Relaxed structures from a DFT study of Te on As's site at the As core of the 30° Shockley partial in GaAs (F-43m)

They can include metastable forms and reference structures, such as a clean host or a free molecule. Learned potentials proposed many of the starting structures, and made any amorphous part.

The defect in the dipole's cell (As287Ga288Te, charge -1), relaxed in r2SCAN:
576
Lattice="21.4436 -19.6645 0.9696 20.3312 19.6645 -0.8532 0 0 16.0337" pbc="T T T"
As 12.499 9.409 -0.361
Ga 28.732 10.256 -0.284
As 17.196 6.128 -0.185
As 24.157 6.129 -0.152
Ga 19.516 6.94 -0.151
Ga 26.463 6.951 -0.205
As 19.493 9.394 -0.163
As 26.435 9.404 -0.208
Ga 14.834 10.217 -0.233
Ga 21.811 10.21 -0.157
As 14.857 12.677 -0.205
Ga 17.257 3.672 -0.12
Ga 24.221 3.676 -0.099
As 21.817 12.664 -0.121
Ga 17.189 13.487 -0.131
Ga 24.131 13.482 -0.149
As 24.166 15.935 -0.076
As 17.249 15.942 -0.044
Ga 19.581 16.772 -0.017
As 12.773 -0.431 0.124
Ga 15.07 0.4 0.06
Ga 26.859 -2.857 0.236
Ga 12.925 -2.878 0.279
As 29.295 -6.936 0.401
As 31.642 -3.585 0.394
Ga 10.681 -6.117 0.475
Ga 31.624 -6.066 0.494
As 10.632 -3.665 0.479
As 8.39 -6.971 0.6
Ga 6.155 -2.933 0.704
As 6.301 -0.466 0.795
Ga 33.998 -2.807 0.862
Ga 4.024 0.4 0.937
As 41.2 -0.428 1.107
Ga 6.486 3.736 1.094
Ga 38.919 0.412 1.166
As 4.19 2.866 1.188
As 34.157 -0.365 1.281
As 6.636 6.168 1.357
Ga 34.487 3.748 1.507
As 34.527 6.189 1.535
Ga 8.997 6.93 1.539
Ga 11.333 10.257 1.615
As 11.424 2.784 1.667
As 32.188 2.997 1.674
As 13.689 6.118 1.723
Ga 29.91 7.007 1.671
As 29.892 9.446 1.693
Ga 13.746 3.65 1.793
Ga 27.679 3.684 1.849
As 27.624 6.14 1.79
Ga 16.018 6.94 1.805
As 16.003 9.399 1.784
As 22.967 9.392 1.844
Ga 18.33 10.212 1.838
Ga 25.277 10.211 1.807
As 25.273 12.661 1.844
As 18.435 2.855 1.906
As 25.384 2.858 1.909
Ga 20.745 3.67 1.917
As 20.683 6.123 1.86
Ga 22.995 6.939 1.853
As 18.344 12.67 1.875
Ga 20.667 13.488 1.893
As 23.221 -0.419 2.044
As 30.04 -0.408 1.952
Ga 18.562 0.403 2.042
Ga 25.519 0.405 2.007
As 20.718 15.945 1.976
Ga 23.041 16.773 1.955
As 16.267 -0.418 2.07
Ga 11.55 0.335 2.117
As 18.725 -16.789 2.211
Ga 21.037 -15.958 2.179
As 21.044 -3.685 2.186
Ga 16.387 -2.87 2.201
Ga 23.354 -2.87 2.189
As 21.103 -13.503 2.253
Ga 16.497 -12.667 2.311
Ga 23.421 -12.68 2.259
As 16.503 -10.218 2.332
As 23.449 -10.225 2.29
Ga 18.81 -9.404 2.29
Ga 25.773 -9.413 2.333
As 18.79 -6.953 2.27
As 25.768 -6.957 2.306
Ga 14.148 -6.143 2.338
Ga 21.099 -6.137 2.256
As 14.094 -3.695 2.281
As 28.052 -3.679 2.283
Ga 30.371 -2.82 2.319
Ga 11.87 -9.407 2.441
Ga 28.093 -6.135 2.377
Ga 32.165 0.657 2.376
As 30.451 -10.257 2.484
As 11.846 -6.961 2.453
As 32.793 -6.932 2.535
Ga 7.247 -6.179 2.633
Ga 9.552 -2.879 2.576
As 7.262 -3.74 2.702
Ga 35.136 -6.149 2.757
As 35.188 -3.691 2.844
Ga 37.545 -2.892 2.939
As 2.863 -0.42 2.945
Ga 7.449 0.161 2.853
Ga 0.568 0.413 3.014
As 37.779 -0.438 3.151
Ga 35.499 0.365 3.248
As 9.649 -0.57 3.292
Te 7.777 2.844 3.295
As 35.613 2.853 3.46
As 10.18 6.115 3.603
Ga 33.376 7.003 3.552
Ga 10.387 3.661 3.657
Ga 31.083 3.852 3.688
As 31.05 6.266 3.678
Ga 12.519 6.951 3.702
As 12.504 9.42 3.65
Ga 28.737 10.225 3.723
As 14.942 2.836 3.843
As 28.841 2.864 3.84
As 17.195 6.125 3.825
Ga 26.465 6.949 3.801
As 19.492 9.393 3.845
As 26.433 9.397 3.8
Ga 14.837 10.227 3.777
As 14.851 12.688 3.806
As 21.918 2.852 3.931
Ga 17.255 3.67 3.891
Ga 24.219 3.67 3.907
As 24.16 6.124 3.854
Ga 19.516 6.938 3.857
Ga 21.809 10.209 3.852
As 21.814 12.663 3.888
Ga 17.184 13.491 3.882
Ga 24.127 13.481 3.863
As 24.159 15.936 3.943
As 19.759 -0.417 4.047
Ga 22.053 0.4 4.034
Ga 28.912 0.383 3.977
As 17.236 15.947 3.975
Ga 19.567 16.776 3.994
As 12.845 -0.445 4.146
As 26.629 -0.422 4.053
Ga 15.126 0.383 4.085
As 22.184 -16.787 4.175
Ga 17.574 -15.964 4.232
Ga 24.509 -15.948 4.188
As 17.572 -3.689 4.203
As 24.532 -3.692 4.217
Ga 19.871 -2.869 4.177
As 17.639 -13.506 4.298
As 24.577 -13.495 4.268
Ga 19.948 -12.683 4.265
Ga 26.905 -12.685 4.332
As 19.966 -10.228 4.29
Ga 15.346 -9.407 4.345
Ga 22.28 -9.41 4.29
As 15.324 -6.961 4.327
As 22.267 -6.956 4.269
Ga 17.626 -6.139 4.272
Ga 24.586 -6.144 4.294
Ga 12.949 -2.896 4.306
Ga 26.848 -2.865 4.251
As 13.043 -10.226 4.419
As 26.95 -10.223 4.353
As 29.298 -6.934 4.409
As 31.656 -3.583 4.399
Ga 29.286 -9.407 4.461
Ga 10.716 -6.212 4.512
Ga 31.628 -6.066 4.501
As 10.686 -3.787 4.534
As 8.399 -7.001 4.612
Ga 6.139 -2.909 4.744
Ga 34.036 -2.845 4.854
As 6.252 -0.438 4.902
Ga 32.248 0.653 4.858
Ga 3.988 0.408 4.988
As 41.164 -0.422 5.119
Ga 38.871 0.412 5.197
As 4.196 2.876 5.234
As 34.368 -0.431 5.276
As 6.634 6.191 5.396
Ga 6.492 3.759 5.463
Ga 34.507 3.754 5.48
As 34.533 6.192 5.533
As 32.224 2.976 5.637
Ga 8.999 6.937 5.582
Ga 11.332 10.259 5.628
As 11.43 2.763 5.747
As 13.688 6.109 5.735
Ga 29.904 7.005 5.712
As 29.894 9.438 5.717
Ga 13.758 3.64 5.822
Ga 27.67 3.684 5.827
As 27.618 6.138 5.799
Ga 16.017 6.935 5.814
As 16.001 9.395 5.791
Ga 18.328 10.207 5.846
Ga 25.274 10.2 5.816
As 30.238 -0.35 5.948
As 18.447 2.855 5.913
As 25.376 2.855 5.917
Ga 20.753 3.671 5.925
As 20.686 6.123 5.868
Ga 22.997 6.936 5.858
As 22.964 9.388 5.852
As 25.264 12.648 5.853
As 18.341 12.663 5.881
Ga 20.662 13.483 5.901
Ga 18.619 0.405 6.046
Ga 25.483 0.402 6.042
As 20.705 15.939 5.982
Ga 23.021 16.773 5.966
As 16.343 -0.429 6.069
As 23.197 -0.423 6.065
As 18.712 -16.788 6.222
Ga 21.028 -15.957 6.191
As 21.041 -3.687 6.195
Ga 16.422 -2.881 6.209
Ga 23.35 -2.873 6.199
Ga 11.633 0.308 6.165
As 21.099 -13.501 6.263
Ga 16.502 -12.666 6.315
Ga 23.418 -12.676 6.279
As 16.504 -10.219 6.34
As 23.448 -10.221 6.3
Ga 18.811 -9.404 6.298
Ga 25.774 -9.407 6.347
As 18.789 -6.954 6.279
As 25.775 -6.948 6.315
Ga 14.173 -6.171 6.346
Ga 21.098 -6.139 6.265
As 14.137 -3.723 6.284
As 28.073 -3.659 6.288
Ga 30.399 -2.782 6.318
Ga 28.103 -6.12 6.385
As 30.451 -10.253 6.495
Ga 11.891 -9.474 6.453
As 11.893 -7.05 6.461
As 32.789 -6.93 6.547
Ga 7.239 -6.21 6.636
Ga 9.553 -3.032 6.597
As 7.238 -3.773 6.718
Ga 35.131 -6.146 6.777
As 35.171 -3.687 6.879
Ga 37.522 -2.877 6.957
As 2.81 -0.423 6.959
Ga 0.54 0.419 7.017
Ga 7.347 0.39 6.96
As 9.533 -0.636 7.222
As 37.696 -0.416 7.194
Ga 35.403 0.447 7.33
As 7.765 2.822 7.337
As 35.592 2.906 7.481
Ga 10.165 3.594 7.645
As 10.163 6.076 7.614
Ga 33.38 6.971 7.568
Ga 31.082 3.727 7.675
As 31.071 6.176 7.678
Ga 12.499 6.93 7.71
As 12.496 9.405 7.657
Ga 28.73 10.228 7.733
As 28.811 2.883 7.84
As 17.201 6.129 7.833
Ga 26.461 6.939 7.812
As 26.432 9.389 7.809
Ga 14.831 10.214 7.784
As 14.852 12.674 7.812
Ga 28.995 0.44 7.913
As 14.966 2.841 7.858
As 21.921 2.852 7.943
Ga 17.273 3.676 7.899
Ga 24.222 3.673 7.918
As 24.156 6.124 7.865
Ga 19.52 6.941 7.866
As 19.492 9.394 7.854
Ga 21.809 10.208 7.861
As 21.81 12.662 7.897
Ga 17.184 13.485 7.886
Ga 24.122 13.48 7.871
As 24.145 15.933 7.947
As 26.695 -0.41 8.033
As 17.238 15.94 7.972
Ga 19.565 16.772 8.001
As 12.962 -0.468 8.113
As 19.759 -0.419 8.075
Ga 15.21 0.394 8.057
Ga 22.047 0.4 8.059
As 22.168 -16.783 8.188
Ga 17.572 -15.956 8.247
Ga 24.491 -15.948 8.216
As 17.581 -3.695 8.222
As 24.538 -3.684 8.225
Ga 19.878 -2.87 8.191
As 17.634 -13.499 8.31
As 24.579 -13.493 8.283
Ga 19.944 -12.679 8.277
As 19.965 -10.224 8.301
Ga 22.28 -9.405 8.301
As 15.33 -6.973 8.347
As 22.269 -6.951 8.278
Ga 17.63 -6.145 8.287
Ga 24.589 -6.138 8.303
Ga 12.992 -2.926 8.294
Ga 26.857 -2.857 8.253
Ga 26.909 -12.671 8.372
As 13.047 -10.257 8.447
As 26.947 -10.214 8.372
Ga 15.346 -9.421 8.358
As 29.294 -6.932 8.42
As 31.641 -3.582 8.411
Ga 29.285 -9.405 8.474
Ga 10.741 -6.308 8.485
Ga 31.623 -6.063 8.513
As 10.76 -3.903 8.491
As 8.399 -7.005 8.617
Ga 6.117 -2.9 8.744
Ga 33.998 -2.805 8.879
As 6.155 -0.43 8.916
Ga 3.911 0.429 8.997
As 41.171 -0.427 9.122
Ga 38.898 0.414 9.18
As 4.216 2.878 9.234
As 34.161 -0.363 9.297
Ga 6.589 3.661 9.332
As 6.64 6.13 9.4
Ga 34.486 3.748 9.529
As 34.526 6.188 9.564
Ga 8.984 6.926 9.581
Ga 11.329 10.254 9.635
As 11.433 2.791 9.704
As 32.186 2.997 9.693
As 13.694 6.124 9.739
Ga 29.91 6.995 9.689
As 29.897 9.43 9.71
As 9.582 -0.641 9.796
Ga 13.748 3.663 9.814
As 27.623 6.134 9.808
Ga 16.021 6.943 9.821
As 16.002 9.4 9.801
Ga 25.277 10.207 9.822
As 18.447 2.856 9.926
As 25.383 2.856 9.927
Ga 20.753 3.673 9.935
Ga 27.679 3.679 9.867
As 20.687 6.125 9.878
Ga 22.998 6.939 9.869
As 22.967 9.391 9.86
Ga 18.328 10.212 9.856
As 18.338 12.667 9.892
As 25.272 12.656 9.855
Ga 20.659 13.485 9.911
As 30.041 -0.407 9.971
Ga 25.519 0.403 10.029
As 20.699 15.939 9.993
Ga 23.014 16.772 9.973
As 16.326 -0.424 10.095
As 23.22 -0.419 10.071
Ga 11.779 0.361 10.068
Ga 18.605 0.406 10.068
As 18.712 -16.788 10.23
Ga 21.022 -15.953 10.203
As 21.045 -3.684 10.21
Ga 16.423 -2.876 10.221
Ga 23.355 -2.869 10.21
As 21.098 -13.498 10.272
Ga 16.496 -12.668 10.333
Ga 23.416 -12.676 10.288
As 23.445 -10.221 10.31
Ga 18.809 -9.404 10.311
As 18.79 -6.953 10.295
As 25.765 -6.95 10.327
Ga 21.1 -6.137 10.277
As 14.139 -3.719 10.302
As 28.05 -3.676 10.301
Ga 30.371 -2.819 10.337
As 16.502 -10.22 10.358
Ga 25.768 -9.405 10.362
Ga 14.17 -6.168 10.357
Ga 28.091 -6.131 10.396
Ga 9.584 -3.025 10.444
Ga 32.167 0.657 10.394
As 30.449 -10.26 10.502
Ga 11.891 -9.468 10.471
As 11.889 -7.041 10.485
As 32.792 -6.934 10.552
Ga 7.246 -6.188 10.639
As 7.259 -3.747 10.701
Ga 35.134 -6.15 10.775
As 35.185 -3.692 10.862
Ga 7.505 0.349 10.866
Ga 37.541 -2.892 10.958
As 2.777 -0.426 10.975
Ga 0.51 0.42 11.041
As 37.777 -0.439 11.174
Ga 35.498 0.364 11.27
As 7.814 2.792 11.303
As 35.609 2.852 11.482
Ga 10.188 3.575 11.642
As 10.168 6.066 11.608
Ga 33.376 7.005 11.588
Ga 31.083 3.853 11.709
As 31.05 6.267 11.7
Ga 12.495 6.932 11.714
As 12.497 9.407 11.665
Ga 28.74 10.228 11.734
As 17.199 6.129 11.841
Ga 26.466 6.951 11.818
As 26.436 9.399 11.815
Ga 14.83 10.221 11.793
As 14.847 12.684 11.823
As 14.943 2.851 11.857
As 28.842 2.865 11.86
Ga 17.258 3.675 11.906
Ga 24.22 3.671 11.926
As 24.162 6.125 11.872
Ga 19.518 6.94 11.874
As 19.494 9.395 11.861
Ga 21.811 10.211 11.868
As 21.816 12.665 11.902
Ga 17.181 13.488 11.9
Ga 24.13 13.486 11.873
As 24.167 15.939 11.942
Ga 28.914 0.384 11.997
As 21.919 2.853 11.951
As 17.233 15.944 11.994
Ga 19.563 16.774 12.016
As 12.858 -0.436 12.132
As 19.753 -0.415 12.091
As 26.63 -0.42 12.074
Ga 15.13 0.399 12.061
Ga 22.05 0.402 12.064
As 22.171 -16.783 12.192
Ga 24.505 -15.953 12.208
As 17.572 -3.685 12.239
As 24.531 -3.687 12.238
Ga 19.872 -2.867 12.203
Ga 17.566 -15.963 12.253
As 17.636 -13.505 12.32
As 24.58 -13.497 12.288
Ga 19.944 -12.681 12.286
As 19.964 -10.226 12.312
Ga 22.278 -9.407 12.31
As 22.266 -6.954 12.29
Ga 17.625 -6.136 12.299
Ga 24.584 -6.138 12.314
Ga 12.956 -2.893 12.284
Ga 26.848 -2.864 12.271
Ga 26.917 -12.694 12.359
As 26.95 -10.228 12.372
Ga 15.345 -9.403 12.372
As 15.323 -6.957 12.364
As 29.297 -6.933 12.425
As 31.656 -3.584 12.417
As 13.043 -10.223 12.473
Ga 29.284 -9.407 12.478
Ga 10.717 -6.199 12.474
Ga 31.628 -6.067 12.518
As 10.694 -3.769 12.473
As 8.405 -6.998 12.616
Ga 6.143 -2.88 12.739
Ga 34.035 -2.846 12.873
As 6.257 -0.418 12.865
Ga 32.25 0.652 12.878
Ga 3.988 0.411 12.95
As 41.151 -0.425 13.157
Ga 38.863 0.411 13.227
As 4.232 2.868 13.222
As 34.369 -0.433 13.297
Ga 6.604 3.642 13.28
As 6.647 6.118 13.389
Ga 34.506 3.754 13.504
As 34.534 6.193 13.564
Ga 8.987 6.926 13.568
Ga 11.329 10.254 13.641
As 9.449 -0.576 13.717
As 11.421 2.79 13.72
As 32.225 2.976 13.657
As 13.691 6.125 13.745
Ga 29.905 7.019 13.73
As 29.891 9.455 13.736
Ga 13.73 3.662 13.822
Ga 27.672 3.69 13.846
As 27.62 6.145 13.817
Ga 16.018 6.943 13.828
As 16.004 9.4 13.807
Ga 25.277 10.209 13.83
As 18.438 2.856 13.93
As 25.378 2.859 13.936
Ga 20.748 3.67 13.943
As 20.685 6.124 13.885
Ga 22.997 6.939 13.875
As 22.967 9.391 13.868
Ga 18.331 10.211 13.863
As 18.346 12.666 13.897
As 25.272 12.658 13.861
Ga 20.668 13.486 13.916
As 30.24 -0.35 13.966
As 20.719 15.941 13.996
Ga 23.04 16.771 13.972
As 16.265 -0.414 14.104
As 23.196 -0.421 14.09
Ga 11.615 0.341 14.106
Ga 18.565 0.405 14.074
Ga 25.484 0.405 14.063
As 18.706 -16.789 14.24
Ga 21.019 -15.957 14.204
As 21.04 -3.686 14.221
Ga 16.392 -2.866 14.23
Ga 23.349 -2.87 14.221
As 21.098 -13.501 14.28
Ga 16.502 -12.663 14.337
Ga 23.418 -12.677 14.29
As 23.449 -10.221 14.316
Ga 18.81 -9.402 14.32
As 18.788 -6.951 14.304
As 25.775 -6.945 14.331
Ga 21.097 -6.137 14.286
As 14.099 -3.689 14.308
As 28.075 -3.659 14.306
Ga 30.399 -2.783 14.336
As 16.504 -10.215 14.365
Ga 25.774 -9.402 14.357
Ga 14.149 -6.138 14.367
Ga 28.104 -6.12 14.401
As 30.451 -10.261 14.505
Ga 11.871 -9.404 14.484
As 11.848 -6.958 14.496
Ga 9.535 -2.86 14.473
As 32.789 -6.934 14.563
Ga 7.246 -6.188 14.637
As 7.264 -3.755 14.695
Ga 35.13 -6.148 14.794
As 35.172 -3.69 14.897
Ga 7.568 0.359 14.882
Ga 37.524 -2.88 14.977
As 2.854 -0.426 14.959
Ga 0.573 0.413 15.034
As 37.697 -0.42 15.223
As 7.8 2.815 15.29
Ga 35.405 0.444 15.353
As 35.596 2.901 15.5
Ga 10.171 3.61 15.634
As 10.169 6.087 15.609
Ga 33.372 6.996 15.585
Ga 31.083 3.733 15.693
As 31.07 6.185 15.695
Ga 12.503 6.936 15.723
Ga 28.997 0.443 15.929
As 14.942 2.85 15.858
As 28.813 2.887 15.857
As 26.699 -0.409 16.049
As 21.917 2.854 15.96
As 19.734 -0.417 16.091
Ga 22.03 0.402 16.075
As 22.174 -16.787 16.189
Ga 24.497 -15.957 16.183
As 17.559 -3.685 16.239
As 24.541 -3.684 16.242
Ga 19.861 -2.868 16.209
Ga 17.575 -15.959 16.266
As 17.637 -13.502 16.328
As 24.583 -13.5 16.288
Ga 19.947 -12.681 16.293
Ga 26.915 -12.68 16.336
As 19.969 -10.226 16.318
Ga 22.283 -9.406 16.316
As 22.272 -6.953 16.295
Ga 17.617 -6.137 16.303
Ga 24.591 -6.138 16.319
As 26.949 -10.221 16.371
Ga 15.338 -9.404 16.375
As 15.312 -6.955 16.363
As 13.033 -10.222 16.463
Ga 29.286 -9.41 16.481
